Relaxed structures: Fd-3m Si(110) on P6222 CrSi2(10-10)

4 cells of Si(110) on 3 of CrSi2(10-10), with [1-10] along [1-21-3]; the film is strained by +0.6% and −1.7% in the plane and +0.5% along its normal. The learned potential PET-MAD placed the film on the substrate, for up to three pairs of terminations. DFT then relaxed up to 6 Å on each side of the interface, with the rest of the substrate held and the rest of the film rigid, and the same atoms of each slab alone.

The interface (Cr54H8Si204), relaxed in r2SCAN+rVV10:
266
Lattice="4.3608 6.3101 0 -8.7215 6.3101 0 0 0 60.48" pbc="T T F"
Cr -7.612 6.338 7.123
Cr -3.251 6.338 7.123
Cr 1.11 6.338 7.123
Si -2.215 2.088 7.53
Si -6.576 8.398 7.53
Si -2.215 8.398 7.53
Si -3.469 4.188 8.029
Si 0.892 4.188 8.029
Si -3.469 10.498 8.029
Si -5.408 6.318 8.069
Si -1.047 6.318 8.069
Si 3.314 6.318 8.069
Cr -0.023 2.137 8.884
Cr -4.383 8.447 8.884
Cr -0.023 8.447 8.884
Si -7.596 6.266 9.427
Si -3.236 6.266 9.427
Si 1.125 6.266 9.427
Si -5.481 4.228 9.503
Si -1.12 4.228 9.503
Si -5.481 10.538 9.503
Si -2.189 2.101 10.042
Si -6.55 8.411 10.042
Si -2.189 8.411 10.042
Cr -3.273 4.21 10.776
Cr 1.088 4.21 10.776
Cr -5.445 6.309 10.758
Cr -1.084 6.309 10.758
Cr 3.277 6.309 10.758
Cr -3.273 10.52 10.776
Si -0.005 2.105 11.353
Si -4.366 8.415 11.353
Si -0.005 8.415 11.353
Si -5.443 4.206 11.999
Si -1.082 4.206 11.999
Si -7.638 6.316 11.976
Si -3.277 6.316 11.976
Si 1.084 6.316 11.976
Si -5.443 10.516 11.999
Cr -2.18 2.103 12.627
Cr -6.541 8.414 12.627
Cr -2.18 8.414 12.627
Si -3.274 4.207 13.254
Si 1.087 4.207 13.254
Si -5.448 6.31 13.254
Si -1.087 6.31 13.254
Si 3.274 6.31 13.254
Si -3.274 10.517 13.254
Si 0 2.103 13.882
Si -4.361 8.414 13.882
Si 0 8.414 13.882
Cr -5.451 4.207 14.515
Cr -1.09 4.207 14.515
Cr -7.631 6.31 14.515
Cr -3.271 6.31 14.515
Cr 1.09 6.31 14.515
Cr -5.451 10.517 14.515
Si -2.18 2.103 15.148
Si -6.541 8.414 15.148
Si -2.18 8.414 15.148
Si -3.267 4.207 15.776
Si 1.093 4.207 15.776
Si -5.454 6.31 15.776
Si -1.093 6.31 15.776
Si 3.267 6.31 15.776
Si -3.267 10.517 15.776
Cr 0 2.103 16.403
Cr -4.361 8.414 16.403
Cr 0 8.414 16.403
Si -5.454 4.207 17.031
Si -1.093 4.207 17.031
Si -7.628 6.31 17.031
Si -3.267 6.31 17.031
Si 1.093 6.31 17.031
Si -5.454 10.517 17.031
Si -2.18 2.103 17.658
Si -6.541 8.414 17.658
Si -2.18 8.414 17.658
Cr -3.271 4.207 18.291
Cr 1.09 4.207 18.291
Cr -5.451 6.31 18.291
Cr -1.09 6.31 18.291
Cr 3.271 6.31 18.291
Cr -3.271 10.517 18.291
Si 0 2.103 18.925
Si -4.361 8.414 18.925
Si 0 8.414 18.925
Si -5.448 4.207 19.552
Si -1.087 4.207 19.552
Si -7.635 6.31 19.552
Si -3.274 6.31 19.552
Si 1.087 6.31 19.552
Si -5.448 10.517 19.552
Cr -2.18 2.103 20.18
Cr -6.541 8.414 20.18
Cr -2.18 8.414 20.18
Si -3.274 4.207 20.807
Si 1.087 4.207 20.807
Si -5.448 6.31 20.807
Si -1.087 6.31 20.807
Si 3.274 6.31 20.807
Si -3.274 10.517 20.807
Si 0 2.103 21.435
Si -4.361 8.414 21.435
Si 0 8.414 21.435
Cr -5.451 4.207 22.068
Cr -1.09 4.207 22.068
Cr -7.631 6.31 22.068
Cr -3.271 6.31 22.068
Cr 1.09 6.31 22.068
Cr -5.451 10.517 22.068
Si -2.18 2.103 22.701
Si -6.541 8.414 22.701
Si -2.18 8.414 22.701
Si -3.267 4.207 23.329
Si 1.093 4.207 23.329
Si -5.454 6.31 23.329
Si -1.093 6.31 23.329
Si 3.267 6.31 23.329
Si -3.267 10.517 23.329
Cr 0.006 2.106 23.941
Cr 0 8.418 23.943
Cr -4.356 8.414 23.962
Si -5.454 4.201 24.587
Si -1.096 4.207 24.578
Si -7.626 6.307 24.612
Si -3.273 6.311 24.622
Si 1.094 6.313 24.567
Si -5.451 10.504 24.575
Si -2.18 2.1 25.199
Si -6.511 8.405 25.232
Si -2.193 8.407 25.225
Cr -3.28 4.205 25.842
Cr 1.09 4.208 25.814
Cr -1.092 6.319 25.829
Cr 3.278 6.29 25.805
Cr -5.456 6.297 25.863
Cr -3.263 10.489 25.87
Si 0.015 2.089 26.432
Si -0.002 8.423 26.484
Si -4.345 8.401 26.624
Si 1.056 6.309 27.045
Si -5.451 4.205 27.102
Si -1.095 4.218 27.094
Si -5.467 10.509 27.099
Si -7.621 6.291 27.159
Si -3.32 6.29 27.208
Cr -2.165 2.07 27.612
Cr -6.572 8.384 27.703
Cr -2.118 8.399 27.814
Si 1.066 4.192 28.381
Si 3.182 6.283 28.357
Si -3.276 4.124 28.477
Si -1.115 6.275 28.461
Si -3.347 10.489 28.526
Si -5.405 6.176 28.594
Si -0.112 2.107 28.881
Si 0.199 8.228 28.998
Si -4.561 8.39 29.302
Cr -1.06 4.195 29.461
Cr -1.177 10.212 29.456
Cr -5.57 10.551 29.484
Si -2.532 8.058 30.73
Si 1.153 4.664 30.801
Si -2.209 5.676 30.976
Si -6.471 8.796 31.014
Si -4.489 5.115 31.107
Si -4.733 11.964 31.07
Si 0.001 1.736 31.169
Si -0.285 8.861 31.185
Si 0.903 5.715 32.94
Si -3.399 8.844 32.881
Si -1.243 2.662 32.955
Si -1.321 5.026 33.045
Si -5.68 5.754 33.014
Si -5.58 8.098 33.041
Si 0.941 8.09 33.005
Si -3.519 11.203 32.957
Si -0.2 1.787 34.891
Si -4.575 4.932 34.921
Si 1.985 4.951 34.891
Si -2.363 8.106 34.876
Si -6.726 8.91 34.919
Si -0.165 8.889 34.925
Si -4.539 12.04 34.908
Si -2.395 5.761 34.96
Si -1.268 2.584 36.844
Si -1.281 4.94 36.844
Si -5.629 5.739 36.844
Si 0.912 5.739 36.844
Si -5.641 8.095 36.844
Si 0.9 8.095 36.844
Si -3.449 8.894 36.844
Si -3.461 11.251 36.844
Si -0.19 1.785 38.774
Si -4.551 4.94 38.774
Si 1.99 4.94 38.774
Si -2.359 5.739 38.773
Si -2.371 8.095 38.774
Si -6.72 8.894 38.773
Si -0.178 8.894 38.773
Si -4.539 12.049 38.773
Si -1.268 2.584 40.703
Si -1.281 4.94 40.703
Si -5.629 5.739 40.703
Si 0.912 5.739 40.703
Si -5.641 8.095 40.703
Si 0.9 8.095 40.703
Si -3.449 8.894 40.703
Si -3.461 11.251 40.703
Si -0.19 1.785 42.633
Si -4.551 4.94 42.633
Si 1.99 4.94 42.633
Si -2.359 5.739 42.633
Si -2.371 8.095 42.633
Si -6.72 8.894 42.633
Si -0.178 8.894 42.633
Si -4.539 12.049 42.633
Si -1.268 2.584 44.562
Si -1.281 4.94 44.563
Si -5.629 5.739 44.562
Si 0.912 5.739 44.562
Si -5.641 8.095 44.563
Si 0.9 8.095 44.563
Si -3.449 8.894 44.562
Si -3.461 11.251 44.563
Si -0.19 1.785 46.492
Si -4.551 4.94 46.492
Si 1.99 4.94 46.492
Si -2.359 5.739 46.492
Si -2.371 8.095 46.492
Si -6.72 8.894 46.492
Si -0.178 8.894 46.492
Si -4.539 12.049 46.492
Si -1.269 2.589 48.414
Si -1.278 4.942 48.414
Si -5.63 5.744 48.414
Si 0.912 5.744 48.414
Si -5.639 8.097 48.414
Si 0.902 8.097 48.414
Si -3.449 8.899 48.414
Si -3.459 11.252 48.414
Si -0.19 1.79 50.336
Si -4.551 4.945 50.336
Si 1.99 4.945 50.336
Si -2.358 5.745 50.335
Si -2.371 8.1 50.336
Si -6.718 8.9 50.335
Si -0.177 8.9 50.335
Si -4.538 12.055 50.335
Si -1.274 2.6 52.247
Si -1.274 4.939 52.247
Si -5.635 5.755 52.247
Si 0.907 5.755 52.247
Si -5.635 8.094 52.247
Si 0.906 8.094 52.247
Si -3.454 8.91 52.247
Si -3.455 11.249 52.247
H -0.541 2.111 53.454
H -4.902 5.266 53.454
H 1.639 5.266 53.454
H -2.007 5.432 53.452
H -2.721 8.422 53.454
H -6.368 8.587 53.452
H 0.173 8.587 53.452
H -4.188 11.742 53.452

The strained slab of Fd-3m Si(110) alone (H8Si96), relaxed in r2SCAN+rVV10:
104
Lattice="4.3608 6.3101 0 -8.7215 6.3101 0 0 0 35.84" pbc="T T F"
Si -4.697 5.097 6.6
Si -2.516 8.252 6.6
Si -6.362 8.989 6.618
Si -4.182 12.144 6.617
Si -2.709 6.027 7.349
Si -0.529 9.182 7.349
Si 0.372 1.746 7.36
Si 2.552 4.901 7.36
Si -5.491 5.866 8.714
Si -5.537 8.226 8.717
Si -3.311 9.021 8.714
Si -3.357 11.381 8.717
Si -1.169 2.726 8.777
Si -1.167 5.056 8.778
Si 1.011 5.882 8.777
Si 1.013 8.211 8.778
Si -0.064 1.899 10.712
Si -4.458 5.085 10.686
Si 2.116 5.054 10.712
Si -2.257 5.881 10.718
Si -2.277 8.24 10.686
Si -6.582 9.004 10.684
Si -0.077 9.036 10.717
Si -4.402 12.159 10.684
Si -1.154 2.711 12.637
Si -1.166 5.067 12.637
Si -5.514 5.866 12.637
Si 1.027 5.866 12.637
Si -5.526 8.222 12.637
Si 1.015 8.222 12.637
Si -3.334 9.021 12.637
Si -3.346 11.377 12.637
Si -0.075 1.912 14.567
Si -4.436 5.067 14.567
Si 2.105 5.067 14.567
Si -2.244 5.866 14.566
Si -2.256 8.222 14.567
Si -6.605 9.021 14.566
Si -0.063 9.021 14.566
Si -4.424 12.176 14.566
Si -1.154 2.711 16.496
Si -1.166 5.067 16.497
Si -5.514 5.866 16.496
Si 1.027 5.866 16.496
Si -5.526 8.222 16.497
Si 1.015 8.222 16.497
Si -3.334 9.021 16.496
Si -3.346 11.377 16.497
Si -0.075 1.912 18.426
Si -4.436 5.067 18.426
Si 2.105 5.067 18.426
Si -2.244 5.866 18.425
Si -2.256 8.222 18.426
Si -6.605 9.021 18.425
Si -0.063 9.021 18.425
Si -4.424 12.176 18.425
Si -1.154 2.711 20.355
Si -1.166 5.067 20.356
Si -5.514 5.866 20.355
Si 1.027 5.866 20.355
Si -5.526 8.222 20.356
Si 1.015 8.222 20.356
Si -3.334 9.021 20.355
Si -3.346 11.377 20.356
Si -0.075 1.912 22.285
Si -4.436 5.067 22.285
Si 2.105 5.067 22.285
Si -2.244 5.866 22.285
Si -2.256 8.222 22.285
Si -6.605 9.021 22.285
Si -0.063 9.021 22.285
Si -4.424 12.176 22.285
Si -1.154 2.715 24.206
Si -1.163 5.069 24.207
Si -5.515 5.87 24.206
Si 1.026 5.87 24.206
Si -5.524 8.224 24.207
Si 1.017 8.224 24.207
Si -3.334 9.025 24.206
Si -3.344 11.379 24.207
Si -0.075 1.916 26.129
Si -4.436 5.072 26.129
Si 2.105 5.072 26.129
Si -2.243 5.872 26.128
Si -2.256 8.226 26.129
Si -6.603 9.027 26.128
Si -0.062 9.027 26.128
Si -4.423 12.182 26.128
Si -1.159 2.727 28.04
Si -1.159 5.066 28.04
Si -5.52 5.882 28.04
Si 1.021 5.882 28.04
Si -5.52 8.221 28.04
Si 1.021 8.221 28.04
Si -3.339 9.037 28.04
Si -3.34 11.376 28.04
H -0.426 2.238 29.247
H -4.787 5.393 29.247
H 1.754 5.393 29.247
H -1.892 5.559 29.245
H -2.606 8.548 29.247
H -6.253 8.714 29.245
H 0.288 8.714 29.245
H -4.073 11.869 29.245
